Relaxed structures from a DFT study of the gas-phase ligand exchange TiCl4 + Al(CH3)3 → Ti(CH3)Cl3 + Al(CH3)2Cl

They can include metastable forms and fragments. Learned potentials proposed many of the starting structures.

The products' complex (1 Al, 3 C, 4 Cl, 9 H and 1 Ti atoms, singlet), relaxed in ωB97X-D3(BJ):
18
pbc="F F F"
Ti -1.13 -0.753 1.758
Cl 0.885 -1.528 0.675
Cl -0.322 1.411 0.835
Cl -1.517 -2.837 2.322
Cl -1.61 0.257 3.625
Al 1.212 0.415 -0.505
C 2.978 1.101 -0.093
H 3.105 2.13 -0.469
H 3.166 1.119 0.993
H 3.768 0.486 -0.558
C 0.424 0.15 -2.26
H 1.031 -0.536 -2.875
H -0.592 -0.274 -2.201
H 0.348 1.102 -2.814
C -2.747 -0.573 0.562
H -3.576 -1.182 0.946
H -3.03 0.484 0.465
H -2.395 -0.97 -0.407

An intermediate (1 Al, 3 C, 4 Cl, 9 H and 1 Ti atoms, singlet), relaxed in ωB97X-D3(BJ):
18
pbc="F F F"
Ti -1.148 0.49 1.486
Cl -2.674 2.057 1.348
Cl -0.378 0.848 3.506
Cl -2.353 -1.323 1.75
Cl 0.582 2.189 0.597
Al 0.588 0.269 -0.472
C -1.373 0.17 -0.929
H -1.344 0.974 -1.686
H -1.303 -0.81 -1.437
H -2.395 0.204 -0.533
C 0.789 -0.964 1.11
H 0.778 -1.888 0.502
H 1.836 -0.693 1.337
H 0.366 -1.265 2.075
C 1.815 -0.021 -1.935
H 2.862 0.077 -1.604
H 1.697 -1.026 -2.373
H 1.656 0.714 -2.742
